Relaxed surfaces of Y2Zr2O7 (Fd-3m)

Miller indices refer to the conventional cell with roughly a = 10.5 Å. A slab's termination, or an adsorbate's site, needn't be the most stable one. Unless it was free, the lattice is the bulk crystal's, which may come from another functional.

A (211) slab (112 O, 32 Y and 32 Zr atoms), relaxed in r2SCAN with the first 60 atoms held:
176
Lattice="7.4205 0 0 0 18.1764 0 0 0 32.4368" pbc="T T F"
O 5.565 5.09 13.305
O 5.565 9.634 13.305
O 0.259 11.148 13.927
O 3.451 11.148 13.927
O 0.259 15.693 13.927
O 3.451 15.693 13.927
Y 0 0 14.076
Y 3.71 0 14.076
Zr 0 9.088 14.076
Zr 3.71 9.088 14.076
O 3.97 2.484 14.226
O 7.161 2.484 14.226
O 3.97 7.028 14.226
O 7.161 7.028 14.226
O 1.855 8.543 14.848
O 1.855 13.087 14.848
Y 1.855 6.059 15.147
Zr 5.565 6.059 15.147
O 5.565 12.875 15.147
Zr 1.855 15.147 15.147
Y 5.565 15.147 15.147
O 5.565 17.419 15.147
O 1.855 3.575 15.447
O 1.855 17.207 15.447
O 3.97 5.09 16.069
O 7.161 5.09 16.069
O 3.97 9.634 16.069
O 7.161 9.634 16.069
Zr 0 3.029 16.218
Zr 3.71 3.029 16.218
Y 0 12.118 16.218
Y 3.71 12.118 16.218
O 0.259 0.969 16.368
O 3.451 0.969 16.368
O 0.259 14.601 16.368
O 3.451 14.601 16.368
O 5.565 2.484 16.99
O 5.565 7.028 16.99
Zr 1.855 0 17.289
Y 5.565 0 17.289
O 1.855 6.816 17.289
Y 1.855 9.088 17.289
Zr 5.565 9.088 17.289
O 1.855 11.36 17.289
O 5.565 11.148 17.589
O 5.565 15.693 17.589
O 0.259 3.575 18.211
O 3.451 3.575 18.211
O 0.259 17.207 18.211
O 3.451 17.207 18.211
Y 0 6.059 18.361
Y 3.71 6.059 18.361
Zr 0 15.147 18.361
Zr 3.71 15.147 18.361
O 3.97 8.543 18.51
O 7.161 8.543 18.51
O 3.97 13.087 18.51
O 7.161 13.087 18.51
O 1.855 0.969 19.132
O 1.855 14.601 19.132
O 0.84 7.228 7.404
O 3.722 6.258 7.617
Zr 7.257 8.765 7.73
O 6.286 16.218 7.728
O 0.031 1.94 7.963
Y 0.081 18.048 7.986
O 2.063 3.817 8.507
Zr 2.091 5.898 8.581
O 5.587 12.871 8.628
O 5.823 8.164 8.741
O 1.884 17.186 8.679
O 1.956 12.861 8.876
Y 5.369 5.879 8.976
Zr 5.686 14.838 8.957
O 0.602 9.926 9.082
Y 1.863 15.06 9.145
O 5.456 3.573 9.162
Zr 0.172 3.196 9.466
O 0.098 5.271 9.509
O 3.651 9.859 9.726
Zr 3.574 3.168 9.786
O 3.867 14.758 9.818
O 4.08 1.04 9.894
Y 0.127 12.091 9.891
Y 3.743 12.076 9.874
O 7.372 14.377 9.908
O 3.51 5.28 10.054
O 7.247 0.165 10.155
O 1.732 7.175 10.225
O 1.777 2.302 10.627
Zr 1.995 9.123 10.649
Y 2.057 0.103 10.719
Zr 5.408 0.007 10.912
Y 5.391 9.074 10.94
O 5.771 16.079 10.93
O 5.693 11.319 10.989
O 5.575 6.833 11.06
O 1.766 11.107 11.241
O 1.757 15.739 11.332
O 7.117 3.453 11.628
Y 0.158 6.261 11.718
O 3.899 3.447 11.811
Zr 3.884 15.254 11.946
O 3.771 17.361 11.896
O 0.341 8.64 11.991
O 3.374 13.195 11.98
Zr 7.322 15.04 11.963
Y 3.827 5.991 12.123
O 3.404 8.521 12.063
O 0.242 13.105 12.129
O 5.746 0.794 12.699
Y 1.772 2.992 12.936
Zr 5.619 3.068 12.926
O 5.536 14.441 12.912
O 1.767 0.697 12.991
O 1.827 5.315 12.978
Zr 1.904 12.126 13.009
Y 5.648 12.043 13.062
O 5.477 5.362 19.446
Zr 5.614 12.11 19.428
Y 1.938 12.192 19.375
O 5.538 0.744 19.459
Zr 1.909 2.99 19.511
Y 5.482 3.067 19.501
O 1.825 9.794 19.525
O 2.035 5.265 19.738
Y 0.117 0.068 20.314
O 3.952 11.13 20.308
O 4.051 15.595 20.446
O 7.114 15.714 20.374
O 0.061 6.874 20.541
Zr 0.173 8.981 20.491
Zr 3.612 9.196 20.474
O 7.085 11.04 20.457
O 0.189 2.612 20.626
Y 3.868 17.974 20.719
O 3.407 2.605 20.808
O 5.467 8.496 21.105
O 5.476 13.128 21.196
O 1.982 12.916 21.447
O 1.864 17.402 21.377
Zr 1.698 6.052 21.525
O 2.061 8.156 21.507
Y 1.681 15.162 21.496
Y 5.767 5.956 21.717
O 5.487 3.757 21.81
Zr 5.705 15.112 21.788
O 5.442 17.06 22.212
O 3.536 5.893 22.282
O 7.22 0.779 22.382
O 0.37 5.019 22.543
O 3.662 9.858 22.529
Y 3.837 12.144 22.545
O 0.156 9.477 22.619
Y 0.033 12.159 22.563
Zr 7.284 2.891 22.65
O 7.361 14.376 22.711
O 3.808 0.788 22.928
Zr 3.882 2.863 22.971
O 1.745 2.486 23.274
Y 5.573 9.175 23.292
O 4.312 14.31 23.355
Y 1.658 0.18 23.461
Zr 1.976 9.397 23.48
O 5.666 11.374 23.561
O 2.113 16.071 23.696
O 5.594 7.049 23.758
O 1.877 11.364 23.809
Zr 5.802 0.161 23.856
O 5.773 2.242 23.93
O 3.741 4.118 24.474
Y 3.791 6.187 24.451
O 2.576 8.017 24.709
Zr 3.547 15.47 24.707
O 0.011 17.977 24.82
O 4.55 17.007 25.033

A (211) slab (70 O, 20 Y and 20 Zr atoms), relaxed in r2SCAN with the first 40 atoms held:
110
Lattice="7.4205 0 0 0 18.1764 0 0 0 26.0105" pbc="T T F"
O 3.97 0.969 11.013
O 7.161 0.969 11.013
O 3.97 14.601 11.013
O 7.161 14.601 11.013
O 1.855 2.484 11.635
O 1.855 7.028 11.635
Y 1.855 0 11.934
Zr 5.565 0 11.934
O 5.565 6.816 11.934
Zr 1.855 9.088 11.934
Y 5.565 9.088 11.934
O 5.565 11.36 11.934
O 1.855 11.148 12.234
O 1.855 15.693 12.234
O 3.97 3.575 12.855
O 7.161 3.575 12.855
O 3.97 17.207 12.855
O 7.161 17.207 12.855
Y 0 6.059 13.005
Y 3.71 6.059 13.005
Zr 0 15.147 13.005
Zr 3.71 15.147 13.005
O 0.259 8.543 13.155
O 3.451 8.543 13.155
O 0.259 13.087 13.155
O 3.451 13.087 13.155
O 5.565 0.969 13.777
O 5.565 14.601 13.777
O 1.855 0.757 14.076
Y 1.855 3.029 14.076
Zr 5.565 3.029 14.076
O 1.855 5.301 14.076
Zr 1.855 12.118 14.076
Y 5.565 12.118 14.076
O 5.565 5.09 14.376
O 5.565 9.634 14.376
O 0.259 11.148 14.998
O 3.451 11.148 14.998
O 0.259 15.693 14.998
O 3.451 15.693 14.998
Zr 5.565 11.84 7.633
O 5.565 0.394 7.704
O 4.18 10.605 7.679
O 6.951 10.605 7.679
Y 5.565 2.496 7.903
O 1.855 9.08 8.06
O 3.88 15.667 8.564
O 7.251 15.667 8.564
O 0.052 2.097 8.713
O 3.659 2.097 8.713
O 0.25 6.88 8.818
O 3.46 6.88 8.818
Zr 0.058 8.892 8.799
Zr 3.652 8.892 8.799
Y 3.851 18.034 8.991
Y 7.279 18.034 8.991
O 5.565 12.802 9.331
O 1.855 3.943 9.521
O 5.565 8.428 9.543
Zr 5.565 15.115 9.531
O 5.565 3.685 9.797
O 1.855 17.431 9.806
Zr 1.855 5.909 9.868
Y 5.565 6.032 9.937
Y 1.855 15.143 9.886
O 1.855 12.923 9.973
O 5.565 17.07 10.17
Zr 0.188 3.094 10.588
Zr 3.522 3.094 10.588
O 0.278 9.696 10.614
O 3.433 9.696 10.614
O 0.092 5.218 10.869
O 3.619 5.218 10.869
Y 0.082 12.268 11.04
Y 3.628 12.268 11.04
Zr 3.739 9.085 15.19
Zr 7.391 9.085 15.19
Y 0.097 18.004 15.213
Y 3.613 18.004 15.213
O 4.007 7.066 15.345
O 7.123 7.066 15.345
O 3.765 2.744 15.381
O 7.366 2.744 15.381
O 1.855 8.517 15.758
O 1.855 13.243 15.759
Y 1.855 6.249 16.076
Y 5.565 15.043 16.102
O 5.565 12.765 16.176
Zr 5.565 5.908 16.274
O 5.565 17.254 16.288
O 1.855 17.267 16.407
Zr 1.855 15.301 16.501
O 3.823 5.012 16.99
O 7.308 5.012 16.99
Y 0.226 12.345 17.065
Y 3.484 12.345 17.065
O 4.148 9.801 17.232
O 6.983 9.801 17.232
O 3.775 0.902 17.283
O 7.356 0.902 17.283
Zr 0.015 2.943 17.374
Zr 3.695 2.943 17.374
O 0.104 14.557 17.404
O 3.606 14.557 17.404
O 5.565 7.315 17.89
Y 5.565 0.278 18.066
O 1.855 3.095 18.088
O 1.855 11.804 18.23
O 5.565 2.669 18.277
Zr 5.565 9.122 18.28

A (211) slab (112 O, 32 Y and 32 Zr atoms), relaxed in r2SCAN with the first 62 atoms held:
176
Lattice="7.4205 0 0 0 18.1764 0 0 0 32.4368" pbc="T T F"
O 0.259 8.543 13.155
O 3.451 8.543 13.155
O 0.259 13.087 13.155
O 3.451 13.087 13.155
O 5.565 0.969 13.777
O 5.565 14.601 13.777
O 1.855 0.757 14.076
Y 1.855 3.029 14.076
Zr 5.565 3.029 14.076
O 1.855 5.301 14.076
Zr 1.855 12.118 14.076
Y 5.565 12.118 14.076
O 5.565 5.09 14.376
O 5.565 9.634 14.376
O 0.259 11.148 14.998
O 3.451 11.148 14.998
O 0.259 15.693 14.998
O 3.451 15.693 14.998
Y 0 0 15.147
Y 3.71 0 15.147
Zr 0 9.088 15.147
Zr 3.71 9.088 15.147
O 3.97 2.484 15.297
O 7.161 2.484 15.297
O 3.97 7.028 15.297
O 7.161 7.028 15.297
O 1.855 8.543 15.919
O 1.855 13.087 15.919
Y 1.855 6.059 16.218
Zr 5.565 6.059 16.218
O 5.565 12.875 16.218
Zr 1.855 15.147 16.218
Y 5.565 15.147 16.218
O 5.565 17.419 16.218
O 1.855 3.575 16.518
O 1.855 17.207 16.518
O 3.97 5.09 17.14
O 7.161 5.09 17.14
O 3.97 9.634 17.14
O 7.161 9.634 17.14
Zr 0 3.029 17.289
Zr 3.71 3.029 17.289
Y 0 12.118 17.289
Y 3.71 12.118 17.289
O 0.259 0.969 17.439
O 3.451 0.969 17.439
O 0.259 14.601 17.439
O 3.451 14.601 17.439
O 5.565 2.484 18.061
O 5.565 7.028 18.061
Zr 1.855 0 18.361
Y 5.565 0 18.361
O 1.855 6.816 18.361
Y 1.855 9.088 18.361
Zr 5.565 9.088 18.361
O 1.855 11.36 18.361
O 5.565 11.148 18.66
O 5.565 15.693 18.66
O 0.259 3.575 19.282
O 3.451 3.575 19.282
O 0.259 17.207 19.282
O 3.451 17.207 19.282
O 4.178 10.518 7.64
O 6.953 10.518 7.64
Zr 5.565 11.758 7.582
O 5.565 0.358 7.742
Y 5.565 2.466 7.919
O 1.855 9.026 8.132
O 3.824 15.671 8.63
O 7.307 15.671 8.63
O 0.055 2.075 8.725
O 3.655 2.075 8.725
O 0.222 6.842 8.79
O 3.489 6.842 8.79
Zr 0.046 8.871 8.832
Zr 3.665 8.871 8.832
Y 3.857 18.01 9.038
Y 7.273 18.01 9.038
O 5.565 12.753 9.242
O 1.855 3.918 9.559
O 5.565 8.387 9.606
Zr 5.565 15.081 9.556
O 5.565 3.665 9.81
Zr 1.855 5.916 9.806
Y 1.855 15.134 9.847
O 1.855 17.453 9.869
Y 5.565 6.056 9.974
O 1.855 12.933 10.006
O 5.565 17.045 10.237
Zr 0.184 3.092 10.587
Zr 3.527 3.092 10.587
O 0.265 9.73 10.621
O 3.445 9.73 10.621
O 0.081 5.214 10.868
O 3.629 5.214 10.868
O 4.015 1.01 11.039
O 7.116 1.01 11.039
O 4.144 14.487 11.031
O 6.987 14.487 11.031
Y 0.084 12.225 11.062
Y 3.627 12.225 11.062
O 1.855 7.079 11.473
O 1.855 2.377 11.667
Zr 1.855 9.045 11.945
Y 1.855 0.11 11.957
Zr 5.565 0.076 11.993
O 5.565 6.864 12.037
Y 5.565 9.095 12.009
O 5.565 11.363 11.974
O 1.855 15.541 12.17
O 1.855 11.111 12.276
O 3.974 3.524 12.796
O 7.157 3.524 12.796
O 3.927 17.222 12.854
O 7.204 17.222 12.854
Y 3.765 5.92 13.021
Y 7.365 5.92 13.021
Zr 3.745 15.178 12.969
Zr 7.386 15.178 12.969
Y 0.034 6.072 19.478
Y 3.676 6.072 19.478
O 3.914 13.053 19.542
O 7.217 13.053 19.542
Zr 3.728 15.154 19.463
Zr 7.403 15.154 19.463
O 3.96 8.564 19.62
O 7.171 8.564 19.62
O 1.855 1.072 20.226
O 1.855 14.602 20.23
Y 5.565 2.996 20.309
Zr 5.565 12.167 20.417
O 5.565 0.768 20.47
Y 1.855 12.108 20.468
Zr 1.855 3.058 20.557
O 5.565 5.334 20.585
O 1.855 5.166 20.79
O 1.855 9.678 20.837
O 4.07 11.117 21.409
O 7.061 11.117 21.409
O 4.053 15.652 21.409
O 7.078 15.652 21.409
Zr 0.007 9.108 21.607
Zr 3.704 9.108 21.607
Y 3.825 17.954 21.643
Y 7.306 17.954 21.643
O 0.063 2.822 21.761
O 3.647 2.822 21.761
O 0.281 7.055 21.766
O 3.429 7.055 21.766
O 5.565 13.251 22.178
O 5.565 8.508 22.264
Y 5.565 6.269 22.54
O 1.855 12.728 22.585
Y 1.855 14.988 22.554
Zr 1.855 5.971 22.735
O 1.855 17.224 22.672
O 5.565 17.253 22.843
Zr 5.565 15.259 22.955
O 0.151 5.024 23.463
O 3.56 5.024 23.463
Y 3.947 12.301 23.453
Y 7.184 12.301 23.453
O 0.078 0.917 23.628
O 3.632 0.917 23.628
O 0.439 9.865 23.672
O 3.271 9.865 23.672
Zr 3.725 2.968 23.761
Zr 7.405 2.968 23.761
O 3.788 14.545 23.82
O 7.343 14.545 23.82
O 1.855 7.376 24.307
Y 1.855 0.293 24.44
O 5.565 3.09 24.48
O 1.855 2.654 24.664
Zr 1.855 9.19 24.712
O 5.565 11.818 24.657
